Relaxed structures from a DFT study of N on O's site in amorphous In-Ga-Zn oxide (In:Ga:Zn = 1:4:1)

They can include metastable forms and reference structures, such as a clean host or a free molecule. Learned potentials proposed many of the starting structures, and made any amorphous part.

A periodic cell (Ga48In12NO101Zn12, charge +1), relaxed in r2SCAN:
174
Lattice="13.0809 0 0 0 13.0809 0 0 0 13.0809" pbc="T T T"
O 5.345 1.352 0.102
O 4.384 8.388 0.092
O 9.141 1.913 0.429
Ga 1.231 11.052 0.36
O 12.74 1.858 0.596
O 9.298 8.492 0.652
O 2.122 12.682 0.673
O 1.394 7.13 0.818
O 3.285 3.709 1.021
Ga 4.846 4.703 1.099
O 4.674 11.246 1.195
O 7.838 12.891 1.189
O 9.263 5.059 1.301
Zn 6.573 11.389 1.314
Ga 11.31 12.125 1.446
O 6.351 3.825 1.533
O 12.442 5.71 1.542
O 11.844 8.394 1.479
In 6.644 1.698 1.64
O 12.928 11.412 1.604
Ga 4.938 7.947 1.748
O 6.764 8.119 1.781
O 1.931 10.005 1.815
Ga 9.817 1.987 2.163
Ga 10.889 5.011 2.212
O 4.465 6.195 2.177
Ga 10.238 9.056 2.16
Ga 12.829 2.312 2.334
Ga 0.264 7.323 2.273
O 10.275 10.848 2.323
Ga 2.043 0.059 2.428
Ga 3.553 10.56 2.445
O 10.575 0.381 2.476
O 11.169 3.185 2.499
Ga 2.74 3.074 2.637
Zn 7.803 4.486 2.579
O 3.312 1.361 2.746
Zn 8.92 12.168 2.679
O 8.266 2.5 2.983
O 0.997 3.472 3.033
O 0.418 0.692 3.07
Zn 0.351 10.216 3.072
O 7.268 10.709 3.118
O 4.353 9.045 3.163
Ga 7.401 8.858 3.296
O 6.045 0.881 3.463
O 1.667 6.372 3.567
O 9.186 8.505 3.558
O 3.148 12.035 3.556
Ga 3.438 5.905 3.702
O 0.091 8.406 3.77
O 10.657 5.682 3.912
O 3.634 4.041 3.968
Ga 4.441 0.268 4.088
O 7.669 5.653 4.058
Zn 9.176 6.827 4.443
Zn 0.668 4.686 4.542
O 8.598 12.63 4.539
Zn 7.402 1.709 4.632
O 0.262 11.316 4.705
Ga 0.037 0.065 4.774
Ga 7.244 11.424 4.818
O 6.606 8.58 4.96
O 4.324 6.635 5.13
Ga 1.107 7.65 5.143
O 5.553 12 5.214
O 6.277 3.243 5.278
O 12.212 3.622 5.295
In 4.514 8.801 5.263
O 11.552 0.751 5.415
Ga 4.453 3.101 5.399
O 3.885 1.354 5.548
Ga 10.813 4.741 5.5
Ga 7.333 4.731 5.575
Ga 9.85 0.272 5.677
O 2.512 8.824 5.677
O 1.095 1.131 5.856
O 0.986 5.984 5.974
O 8.726 1.652 6.055
O 9.091 4.348 6.221
O 8.932 7.38 6.342
Ga 0.739 10.509 6.297
O 7.921 10.493 6.348
Ga 7.602 8.649 6.527
O 11.458 5.988 6.72
O 0.348 8.674 6.721
Ga 2.554 0.513 6.811
O 3.837 4.138 6.832
Ga 4.576 5.848 6.77
In 12.566 2.272 6.864
O 6.414 5.606 6.916
O 2.053 11.668 6.925
Ga 5.393 11.751 7.036
O 5.018 9.936 7.064
O 9.941 12.425 7.297
Ga 9.063 2.857 7.402
O 12.424 10.817 7.505
Ga 0.117 5.689 7.608
Ga 10.172 6.869 7.641
Zn 2.177 8.338 7.665
O 0.536 3.889 7.844
Ga 8.455 11.524 7.813
O 6.923 12.569 7.918
N 4.094 12.84 7.854
O 3.997 7.098 7.972
Ga 11.608 12.223 8.149
O 12.485 0.718 8.22
O 10.691 2.762 8.213
O 6.969 8.223 8.206
In 2.494 3.512 8.322
Zn 12.242 9.073 8.28
O 2.095 1.516 8.435
O 7.542 2.696 8.415
O 4.658 0.855 8.582
O 1.546 6.697 8.642
O 10.446 8.431 8.584
Ga 2.919 11.485 8.591
Ga 6.476 1.176 8.684
In 7.366 6.248 8.656
O 9.354 5.759 8.888
In 4.995 8.823 8.918
O 2.798 9.695 9.05
O 12.247 6.203 9.204
O 8.708 10.643 9.353
Ga 3.162 6.413 9.737
In 11.262 1.409 9.796
O 3.225 4.548 9.915
O 0.237 9.001 9.917
O 1.774 12.103 9.931
O 11.162 12.27 9.937
Ga 9.504 9.074 10.014
O 6.424 5.205 10.089
Ga 1.658 0.896 10.154
Ga 0.46 7.178 10.233
Zn 7.162 3.449 10.29
O 5.376 10.259 10.301
O 6.305 1.752 10.438
In 10.829 5.364 10.416
O 4.661 7.342 10.459
Ga 1.328 10.34 10.604
O 0.054 1.667 10.732
In 7.278 10.659 10.896
O 9.626 1.324 11.061
O 8.054 8.65 11.056
O 2.04 6.871 11.198
O 10.762 9.594 11.279
Ga 5.691 6.215 11.448
Ga 11.428 11.316 11.447
O 2.704 1.749 11.46
O 11.317 3.623 11.551
O 8.481 4.112 11.612
O 4.522 12.399 11.601
O 7.555 12.612 11.566
Ga 5.929 0.474 11.67
O 9.848 6.511 11.803
O 12.475 6.703 11.78
In 3.043 3.75 11.907
O 0.095 11.059 11.912
Ga 9.703 2.851 12.051
O 2.388 10.015 12.12
Ga 12.959 2.781 12.176
O 1.002 4.243 12.289
In 4.528 10.389 12.292
O 4.638 5.059 12.386
Ga 8.956 0.174 12.602
In 11.058 8.017 12.635
Ga 8.577 5.596 12.734
O 7.035 6.63 12.679
Zn 2.572 8.037 12.671
Zn 3.522 0.501 12.809
O 10.517 12.222 12.818
O 6.766 10.111 12.892
Ga 0.454 5.823 13.026
Ga 7.604 8.447 13.022

A periodic cell (Ga48In12NO101Zn12, charge +1), relaxed in HSE06:
174
Lattice="13.0809 0 0 0 13.0809 0 0 0 13.0809" pbc="T T T"
O 5.368 1.335 0.101
O 4.372 8.395 0.105
O 9.177 1.901 0.415
Ga 1.24 11.071 0.364
O 12.745 1.892 0.579
O 9.297 8.492 0.649
O 2.131 12.694 0.674
O 1.383 7.128 0.823
O 3.276 3.709 1.019
Ga 4.835 4.697 1.1
O 4.689 11.23 1.192
O 7.844 12.896 1.191
O 9.257 5.061 1.314
Zn 6.589 11.378 1.31
Ga 11.308 12.115 1.446
O 11.831 8.383 1.478
In 6.636 1.692 1.645
O 6.328 3.812 1.55
O 12.429 5.713 1.55
O 12.926 11.413 1.595
Ga 4.937 7.944 1.75
O 6.76 8.111 1.781
O 1.94 10.033 1.818
Ga 9.822 1.98 2.152
Ga 10.881 5.005 2.227
O 4.459 6.192 2.175
Ga 10.232 9.053 2.157
Ga 12.835 2.325 2.315
Ga 0.254 7.325 2.272
O 10.273 10.841 2.312
Ga 2.056 0.069 2.426
Ga 3.567 10.564 2.444
O 10.578 0.376 2.467
O 11.169 3.18 2.493
Ga 2.735 3.082 2.639
Zn 7.793 4.479 2.581
Zn 8.926 12.168 2.683
O 3.309 1.374 2.755
O 8.265 2.487 2.958
O 0.994 3.476 3.032
O 0.429 0.71 3.058
Zn 0.362 10.228 3.072
O 7.273 10.7 3.123
O 4.361 9.047 3.164
Ga 7.402 8.853 3.291
O 6.038 0.889 3.461
O 9.182 8.491 3.544
O 3.165 12.046 3.542
O 1.679 6.368 3.581
Ga 3.446 5.9 3.71
O 0.112 8.41 3.76
O 10.653 5.665 3.93
O 3.629 4.038 3.973
Ga 4.442 0.276 4.092
O 7.678 5.633 4.074
Zn 9.177 6.824 4.449
Zn 0.655 4.688 4.549
O 8.61 12.607 4.545
Zn 7.394 1.727 4.62
O 0.257 11.348 4.693
Ga 0.028 0.094 4.758
Ga 7.25 11.416 4.82
O 6.616 8.577 4.959
O 4.366 6.603 5.128
Ga 1.122 7.655 5.135
O 5.567 12.009 5.214
O 6.266 3.249 5.286
O 12.201 3.623 5.318
In 4.535 8.767 5.255
O 11.544 0.745 5.423
Ga 4.445 3.103 5.402
O 3.874 1.357 5.545
Ga 10.806 4.74 5.526
Ga 7.332 4.726 5.591
Ga 9.842 0.272 5.677
O 2.559 8.747 5.68
O 1.083 1.138 5.861
O 8.724 1.656 6.032
O 0.945 6.003 5.972
O 9.085 4.34 6.242
O 8.935 7.393 6.348
Ga 0.672 10.561 6.3
O 7.92 10.487 6.353
Ga 7.597 8.649 6.532
O 0.373 8.729 6.704
Ga 2.543 0.519 6.811
O 3.832 4.136 6.838
Ga 4.585 5.839 6.78
O 11.442 5.982 6.751
In 12.56 2.272 6.87
O 6.418 5.587 6.939
O 2.007 11.679 6.937
Ga 5.382 11.737 7.024
O 5.028 9.921 7.052
O 9.906 12.457 7.314
Ga 9.053 2.832 7.399
O 12.325 10.825 7.456
Ga 0.116 5.692 7.616
Ga 10.161 6.882 7.65
Zn 2.189 8.353 7.651
O 0.541 3.894 7.834
Ga 8.44 11.523 7.815
N 4.084 12.831 7.838
O 6.903 12.549 7.92
O 4.006 7.084 7.982
Ga 11.575 12.24 8.149
O 12.476 0.717 8.216
O 10.679 2.733 8.206
O 6.956 8.204 8.201
In 2.488 3.521 8.321
Zn 12.254 9.088 8.269
O 2.105 1.528 8.435
O 7.537 2.659 8.411
O 4.65 0.831 8.549
O 1.543 6.717 8.634
O 10.465 8.43 8.598
Ga 2.902 11.493 8.58
Ga 6.461 1.152 8.682
In 7.361 6.245 8.667
O 9.348 5.792 8.913
In 4.992 8.821 8.917
O 2.822 9.708 9.038
O 12.266 6.196 9.226
O 8.702 10.644 9.353
Ga 3.159 6.42 9.731
In 11.267 1.409 9.792
O 3.196 4.554 9.916
O 0.258 9.025 9.901
O 1.781 12.114 9.932
O 11.176 12.273 9.943
Ga 9.527 9.098 10.015
Ga 1.659 0.91 10.149
O 6.434 5.191 10.09
Ga 0.467 7.201 10.231
Zn 7.153 3.425 10.288
O 5.395 10.222 10.322
O 6.306 1.717 10.432
In 10.836 5.388 10.419
O 4.674 7.323 10.449
Ga 1.337 10.357 10.615
O 0.054 1.688 10.718
In 7.285 10.643 10.903
O 9.642 1.32 11.053
O 8.091 8.66 11.062
O 2.044 6.896 11.185
O 10.784 9.598 11.285
Ga 5.69 6.194 11.443
O 2.7 1.765 11.454
O 11.307 3.636 11.528
Ga 11.443 11.322 11.452
O 8.46 4.089 11.636
O 4.544 12.383 11.608
O 7.572 12.591 11.577
Ga 5.95 0.452 11.679
O 9.868 6.482 11.836
O 12.483 6.741 11.786
In 3.026 3.762 11.907
O 0.107 11.075 11.914
Ga 9.706 2.846 12.034
O 2.393 10.027 12.123
Ga 12.952 2.804 12.156
O 0.993 4.264 12.288
In 4.535 10.38 12.298
O 4.638 5.041 12.385
Ga 8.969 0.17 12.604
In 11.048 8.021 12.639
Ga 8.576 5.579 12.741
O 7.045 6.627 12.66
Zn 2.563 8.043 12.679
Zn 3.53 0.503 12.784
O 10.525 12.219 12.818
O 6.771 10.095 12.889
Ga 0.433 5.836 13.032
Ga 7.609 8.437 13.017

A periodic cell (Ga48In12O102Zn12), relaxed in r2SCAN:
174
Lattice="13.0809 0 0 0 13.0809 0 0 0 13.0809" pbc="T T T"
O 5.391 1.328 0.073
O 4.385 8.387 0.076
Ga 1.202 11.027 0.348
O 9.123 1.888 0.529
O 12.85 1.828 0.629
O 9.311 8.378 0.58
O 2.115 12.649 0.642
O 1.484 7.046 0.877
O 3.306 3.65 1.017
Ga 4.854 4.664 1.133
O 4.658 11.246 1.172
O 7.837 12.857 1.211
O 9.299 5.045 1.283
Zn 6.554 11.387 1.307
O 11.845 8.342 1.416
Ga 11.268 12.07 1.441
O 6.375 3.78 1.532
O 12.484 5.655 1.582
O 12.901 11.391 1.599
In 6.654 1.666 1.664
Ga 4.936 7.945 1.74
O 6.76 8.17 1.774
O 1.903 9.974 1.792
Ga 10.241 8.988 2.088
Ga 9.85 1.95 2.239
Ga 10.909 4.986 2.228
O 4.487 6.197 2.15
Ga 0.276 7.293 2.259
O 10.213 10.787 2.275
Ga 2.037 0.05 2.391
Ga 12.9 2.33 2.35
Ga 3.523 10.552 2.409
O 10.553 0.311 2.507
O 11.212 3.154 2.513
Zn 7.832 4.452 2.559
O 3.345 1.318 2.687
Ga 2.844 3.069 2.707
Zn 8.909 12.149 2.746
Zn 0.323 10.169 3.045
O 0.436 0.675 3.063
O 8.303 2.483 3.053
O 1.072 3.433 3.108
O 4.349 9.067 3.138
O 7.282 10.77 3.152
Ga 7.397 8.908 3.295
O 6.075 0.795 3.471
O 9.17 8.471 3.484
O 3.11 12.007 3.523
O 1.694 6.365 3.609
Ga 3.478 5.844 3.693
O 0.063 8.37 3.751
O 3.789 4.04 3.919
O 10.652 5.664 3.927
Ga 4.414 0.258 4.034
O 7.67 5.587 4.063
Zn 9.138 6.81 4.407
Zn 0.757 4.702 4.567
O 8.526 12.778 4.61
Ga 0.008 0.001 4.725
Zn 7.5 1.65 4.685
O 0.178 11.255 4.682
Ga 7.168 11.525 4.833
O 6.584 8.647 4.944
O 4.332 6.728 5.061
Ga 1.089 7.633 5.131
In 4.474 8.855 5.242
O 5.45 11.988 5.24
O 11.56 0.761 5.314
O 6.37 3.119 5.353
O 12.256 3.652 5.35
O 3.815 1.219 5.529
Ga 10.855 4.78 5.541
Ga 7.35 4.664 5.584
Ga 9.89 0.332 5.747
O 2.467 8.823 5.684
O 1.113 0.967 5.862
Ga 4.645 2.871 5.933
O 0.925 6.006 6.006
O 8.879 1.746 6.247
O 9.124 4.41 6.271
O 8.942 7.516 6.252
Ga 0.688 10.505 6.282
O 7.765 10.604 6.399
Ga 7.568 8.722 6.514
O 3.596 4.291 6.603
Ga 4.509 5.876 6.662
O 0.279 8.714 6.712
Ga 2.625 0.409 6.827
In 12.87 2.286 6.793
O 11.451 5.988 6.813
O 6.343 5.555 6.858
O 2.063 11.614 6.854
O 4.956 9.94 7.081
Ga 5.345 11.753 7.069
O 9.907 12.308 7.245
Ga 9.115 3.016 7.573
Ga 10.115 6.96 7.574
Zn 2.133 8.283 7.638
O 12.534 10.95 7.639
O 4.776 2.309 7.747
Ga 0.182 5.598 7.685
O 0.773 3.82 7.847
Ga 8.312 11.682 7.837
O 6.778 12.78 7.877
O 3.985 7.073 7.952
O 4.047 12.627 7.997
O 11.968 0.992 8.083
O 6.931 8.215 8.164
Ga 11.539 12.303 8.168
In 2.831 3.319 8.327
Zn 12.248 9.141 8.302
O 2.065 1.368 8.422
Ga 6.23 1.503 8.475
O 7.562 2.828 8.492
O 10.448 8.504 8.535
Ga 2.835 11.342 8.532
In 7.221 6.215 8.621
O 1.532 6.691 8.649
O 10.45 3.25 8.845
O 9.226 5.93 8.811
In 4.969 8.792 8.909
O 2.77 9.595 9.047
O 12.3 5.987 9.315
O 8.624 10.708 9.321
Ga 3.173 6.367 9.709
In 11.208 1.53 9.935
O 3.258 4.511 9.929
O 0.209 8.938 9.932
Ga 9.462 9.114 9.945
O 1.751 12.02 9.899
O 11.192 12.365 9.964
In 10.651 5.032 10.126
O 6.431 5.16 10.128
Ga 1.692 0.818 10.186
O 6.05 1.734 10.304
Ga 0.449 7.096 10.262
O 5.348 10.235 10.295
Zn 7.122 3.376 10.362
O 4.696 7.294 10.428
Ga 1.28 10.281 10.617
O 0.081 1.592 10.742
In 7.244 10.66 10.9
O 8.049 8.66 11.021
O 9.542 1.301 11.156
O 2.084 6.828 11.18
O 10.715 9.62 11.23
O 2.744 1.72 11.439
Ga 11.399 11.328 11.434
Ga 5.705 6.188 11.465
Ga 5.89 0.465 11.592
O 11.322 3.491 11.613
O 4.482 12.384 11.586
O 7.51 12.616 11.569
O 8.445 4.045 11.664
O 9.969 6.332 11.667
In 3.061 3.741 11.917
O 12.613 6.818 11.887
O 0.06 11.042 11.908
O 2.355 9.974 12.119
Ga 12.995 2.736 12.19
Ga 9.687 2.825 12.162
O 1.015 4.216 12.29
In 4.493 10.378 12.276
O 4.659 5.046 12.418
In 11.04 7.958 12.518
Ga 8.909 0.154 12.64
Ga 8.65 5.6 12.683
O 7.087 6.62 12.66
Zn 2.572 7.983 12.665
Zn 3.551 0.499 12.844
O 10.487 12.206 12.819
O 6.77 10.104 12.891
Ga 7.596 8.436 13.003
Ga 0.486 5.789 13.059

A periodic cell (Ga48In12NO101Zn12, net moment 1 μB), relaxed in r2SCAN:
174
Lattice="13.0809 0 0 0 13.0809 0 0 0 13.0809" pbc="T T T"
O 4.396 8.425 0.137
Ga 1.245 10.986 0.247
O 9.153 1.905 0.431
O 2.133 12.598 0.576
O 12.772 1.82 0.691
O 9.305 8.526 0.671
O 1.437 7.153 0.771
O 3.348 3.751 1.063
Ga 4.92 4.713 1.105
O 4.669 11.284 1.211
O 7.928 12.842 1.175
O 9.311 5.101 1.329
Zn 6.575 11.43 1.378
In 6.813 1.746 1.521
O 6.472 3.877 1.458
O 12.489 5.73 1.488
O 11.87 8.442 1.471
Ga 11.33 12.145 1.461
O 12.99 11.488 1.577
O 1.91 9.926 1.709
Ga 4.96 7.948 1.782
O 6.776 8.227 1.83
Ga 9.886 2.004 2.152
Ga 10.949 5.048 2.197
O 4.547 6.186 2.208
Ga 0.32 7.292 2.233
Ga 10.254 9.088 2.167
Ga 1.901 13.051 2.323
O 3.282 1.255 2.421
Ga 12.861 2.303 2.423
Ga 3.507 10.521 2.393
O 10.296 10.88 2.352
O 10.592 0.389 2.504
O 11.217 3.22 2.512
Zn 7.846 4.512 2.61
Ga 2.844 3.008 2.651
Zn 8.916 12.175 2.788
O 8.343 2.526 2.967
Zn 0.324 10.152 2.965
O 1.092 3.41 3.061
O 0.436 0.692 3.199
O 6.095 0.842 3.249
O 4.312 9.038 3.178
O 7.227 10.789 3.246
Ga 7.418 8.937 3.367
O 3.059 12.001 3.453
O 1.742 6.316 3.556
O 9.212 8.569 3.583
Ga 3.508 5.78 3.716
O 0.13 8.347 3.74
Ga 4.421 0.268 3.752
O 10.774 5.746 3.899
O 3.723 3.943 3.986
O 7.794 5.717 4.055
Zn 9.281 6.888 4.463
Zn 7.423 1.692 4.551
Zn 0.787 4.564 4.571
O 0.073 11.204 4.626
O 8.486 12.734 4.621
Ga 0.038 13.04 4.863
O 6.386 3.329 5.003
O 6.624 8.585 5.013
Ga 7.09 11.519 4.969
O 4.415 6.53 5.129
Ga 1.115 7.502 5.095
O 3.954 1.312 5.213
O 5.432 12.204 5.227
O 12.255 3.534 5.261
In 4.495 8.659 5.252
Ga 10.929 4.743 5.441
O 11.516 0.665 5.475
Ga 7.441 4.73 5.526
Ga 4.659 2.979 5.554
O 2.487 8.591 5.729
Ga 9.771 0.342 5.77
O 1.011 5.861 5.969
O 1.069 0.835 6.13
O 8.71 1.785 6.104
O 9.216 4.412 6.201
Ga 0.241 10.262 6.19
O 8.995 7.429 6.363
O 7.83 10.566 6.431
Ga 4.87 0.263 6.609
Ga 7.647 8.699 6.569
O 11.514 5.929 6.742
O 0.18 8.473 6.692
O 3.777 4.115 6.769
Ga 4.624 5.751 6.78
In 12.584 2.17 6.851
O 6.469 5.467 6.912
O 4.709 9.706 7.067
O 1.532 11.178 7.105
O 5.381 1.921 7.225
O 11.825 10.575 7.27
Ga 9.239 2.968 7.43
O 9.769 12.58 7.431
Ga 0.16 5.572 7.619
Ga 10.197 6.791 7.646
Zn 2.078 8.196 7.643
N 3.532 12.565 7.625
Ga 3.285 10.725 7.69
O 0.598 3.769 7.81
Ga 1.588 13.031 7.776
Ga 8.206 11.697 7.889
O 6.819 12.861 7.994
O 4.091 6.889 8.082
Ga 11.427 12.074 8.116
O 12.624 0.411 8.194
O 10.874 2.577 8.172
O 6.989 8.142 8.204
In 2.572 3.378 8.303
Zn 12.162 8.986 8.338
Ga 6.668 1.555 8.467
O 7.874 2.959 8.623
In 7.424 6.143 8.619
O 1.567 6.598 8.637
O 10.41 8.274 8.725
O 2.102 1.489 8.822
O 9.409 5.628 8.875
In 5.034 8.688 8.966
O 2.805 9.522 9.025
O 12.299 6.109 9.217
O 8.615 10.644 9.316
In 11.366 1.258 9.806
Ga 3.18 6.298 9.752
O 0.282 8.991 9.841
O 1.606 12.177 9.776
O 3.223 4.442 9.945
O 11.118 12.183 9.928
Ga 9.423 9.091 10.019
O 6.442 5.285 10.14
O 6.089 1.855 10.219
Ga 0.475 7.17 10.2
O 5.377 10.18 10.32
Zn 7.09 3.501 10.426
Ga 1.485 10.386 10.376
Ga 1.709 0.81 10.512
In 10.863 5.411 10.481
O 4.565 7.344 10.574
O 0.027 1.598 10.89
In 7.241 10.728 10.905
O 9.727 1.32 11.077
O 8.003 8.697 11.101
O 2.002 6.768 11.214
O 10.728 9.582 11.262
Ga 5.941 0.559 11.505
Ga 5.698 6.273 11.5
Ga 11.469 11.263 11.451
O 7.585 12.715 11.485
O 4.58 12.438 11.629
O 11.321 3.693 11.676
O 8.428 4.09 11.722
O 2.725 1.702 11.754
O 9.805 6.53 11.82
O 12.455 6.731 11.756
O 0.133 10.97 11.833
Ga 9.715 2.856 12.042
In 3.068 3.728 11.967
O 2.443 10.007 11.985
Ga 12.928 2.784 12.279
O 1.012 4.216 12.324
In 4.545 10.417 12.286
O 4.676 5.053 12.393
Ga 8.99 0.146 12.601
Zn 2.628 8.039 12.583
In 11.045 8.033 12.639
Ga 8.558 5.611 12.788
O 7.03 6.676 12.751
O 10.566 12.207 12.813
Ga 0.518 5.858 12.945
O 6.784 10.189 12.922
Zn 3.705 0.484 13.039
O 5.497 1.447 13.069
Ga 7.601 8.51 13.053

A periodic cell (Ga48In12NO101Zn12, net moment 1 μB), relaxed in HSE06:
174
Lattice="13.0809 0 0 0 13.0809 0 0 0 13.0809" pbc="T T T"
O 4.37 8.43 0.148
Ga 1.242 11.019 0.248
O 9.185 1.89 0.412
O 2.129 12.625 0.603
O 12.762 1.854 0.666
O 9.291 8.519 0.661
O 1.406 7.157 0.783
O 3.336 3.744 1.071
Ga 4.904 4.705 1.116
O 4.674 11.272 1.191
O 7.923 12.849 1.168
O 9.305 5.099 1.34
Zn 6.58 11.419 1.361
Ga 11.307 12.119 1.447
In 6.794 1.734 1.533
O 6.442 3.857 1.483
O 12.473 5.717 1.498
O 11.83 8.408 1.471
O 12.949 11.437 1.54
O 1.92 9.965 1.709
Ga 4.947 7.942 1.781
O 6.76 8.218 1.825
Ga 9.891 1.988 2.135
Ga 10.938 5.027 2.213
O 4.534 6.181 2.214
Ga 0.273 7.293 2.226
Ga 10.227 9.076 2.16
O 10.268 10.864 2.332
Ga 12.87 2.297 2.4
Ga 3.524 10.526 2.386
Ga 1.957 13.075 2.351
O 10.593 0.374 2.485
O 3.307 1.277 2.478
O 11.218 3.201 2.513
Zn 7.837 4.497 2.612
Ga 2.845 3.022 2.673
Zn 8.909 12.174 2.779
O 8.344 2.509 2.939
Zn 0.342 10.163 2.964
O 1.088 3.394 3.07
O 0.448 0.679 3.175
O 4.314 9.04 3.177
O 7.217 10.779 3.245
O 6.109 0.839 3.262
Ga 7.397 8.931 3.361
O 3.104 12.007 3.453
O 1.743 6.296 3.578
O 9.187 8.553 3.568
Ga 3.51 5.778 3.734
O 0.14 8.345 3.728
Ga 4.447 0.276 3.79
O 10.762 5.727 3.912
O 3.721 3.946 4.01
O 7.794 5.694 4.069
Zn 7.435 1.706 4.546
Zn 9.27 6.882 4.463
Zn 0.774 4.57 4.574
O 0.089 11.216 4.62
O 8.507 12.705 4.62
Ga 0.042 13.051 4.849
O 6.39 3.328 5.031
O 6.611 8.589 5.011
Ga 7.104 11.51 4.964
O 4.417 6.53 5.144
Ga 1.116 7.5 5.087
In 4.487 8.652 5.247
O 5.463 12.215 5.246
O 3.982 1.307 5.251
O 12.247 3.545 5.288
O 11.524 0.66 5.468
Ga 7.44 4.729 5.548
Ga 10.922 4.749 5.466
Ga 4.67 2.973 5.591
O 2.49 8.579 5.72
Ga 9.784 0.325 5.757
O 0.98 5.876 5.977
O 1.064 0.842 6.123
O 8.732 1.772 6.082
O 9.212 4.4 6.219
Ga 0.255 10.28 6.184
O 8.982 7.436 6.366
O 7.824 10.557 6.434
Ga 4.917 0.257 6.639
Ga 7.628 8.695 6.567
O 0.191 8.496 6.681
O 3.788 4.112 6.799
Ga 4.624 5.753 6.794
O 11.493 5.939 6.764
In 12.59 2.171 6.851
O 6.467 5.468 6.929
O 4.694 9.69 7.061
O 1.556 11.197 7.075
O 5.404 1.92 7.248
O 11.849 10.597 7.262
Ga 9.245 2.938 7.418
O 9.773 12.564 7.415
Ga 0.146 5.583 7.628
Zn 2.078 8.189 7.636
N 3.556 12.562 7.632
Ga 10.182 6.818 7.653
Ga 3.285 10.724 7.679
O 0.591 3.781 7.813
Ga 1.611 13.042 7.757
Ga 8.21 11.692 7.882
O 6.829 12.862 7.986
O 4.07 6.889 8.087
Ga 11.436 12.089 8.104
O 12.626 0.422 8.187
O 10.877 2.556 8.16
O 6.961 8.134 8.195
In 2.552 3.405 8.314
Zn 12.174 9.002 8.323
Ga 6.681 1.545 8.489
O 7.903 2.926 8.63
In 7.412 6.156 8.629
O 1.554 6.604 8.647
O 10.413 8.308 8.71
O 2.109 1.507 8.797
O 9.394 5.68 8.897
In 5.015 8.683 8.964
O 2.803 9.533 9.017
O 12.293 6.126 9.23
O 8.605 10.655 9.32
In 11.371 1.257 9.795
Ga 3.163 6.308 9.763
O 0.286 9.01 9.839
O 1.617 12.195 9.757
O 11.133 12.187 9.916
O 3.193 4.453 9.96
Ga 9.444 9.121 10.016
O 6.454 5.272 10.14
O 6.119 1.838 10.237
Ga 0.47 7.192 10.206
O 5.383 10.146 10.332
Zn 7.113 3.494 10.421
Ga 1.487 10.408 10.374
Ga 1.703 0.832 10.479
In 10.861 5.428 10.477
O 4.579 7.319 10.561
O 0.028 1.624 10.864
In 7.236 10.711 10.905
O 9.739 1.318 11.061
O 8.034 8.708 11.098
O 1.996 6.801 11.214
O 10.747 9.588 11.267
Ga 11.483 11.274 11.442
Ga 5.959 0.541 11.514
Ga 5.694 6.243 11.496
O 7.593 12.69 11.49
O 11.315 3.702 11.644
O 4.598 12.421 11.616
O 2.725 1.714 11.724
O 8.428 4.075 11.745
O 9.818 6.511 11.839
O 12.452 6.752 11.764
O 0.15 11.016 11.814
Ga 9.725 2.848 12.027
In 3.054 3.732 11.976
O 2.438 10.031 11.985
Ga 12.922 2.805 12.254
O 1.008 4.233 12.325
In 4.541 10.405 12.282
O 4.672 5.035 12.402
Ga 8.995 0.144 12.594
In 11.026 8.035 12.636
Zn 2.594 8.063 12.607
O 7.037 6.669 12.729
Ga 8.562 5.601 12.795
O 10.56 12.2 12.799
O 6.776 10.17 12.91
Zn 3.696 0.47 12.989
Ga 0.497 5.866 12.953
Ga 7.596 8.499 13.04
O 5.506 1.414 13.077
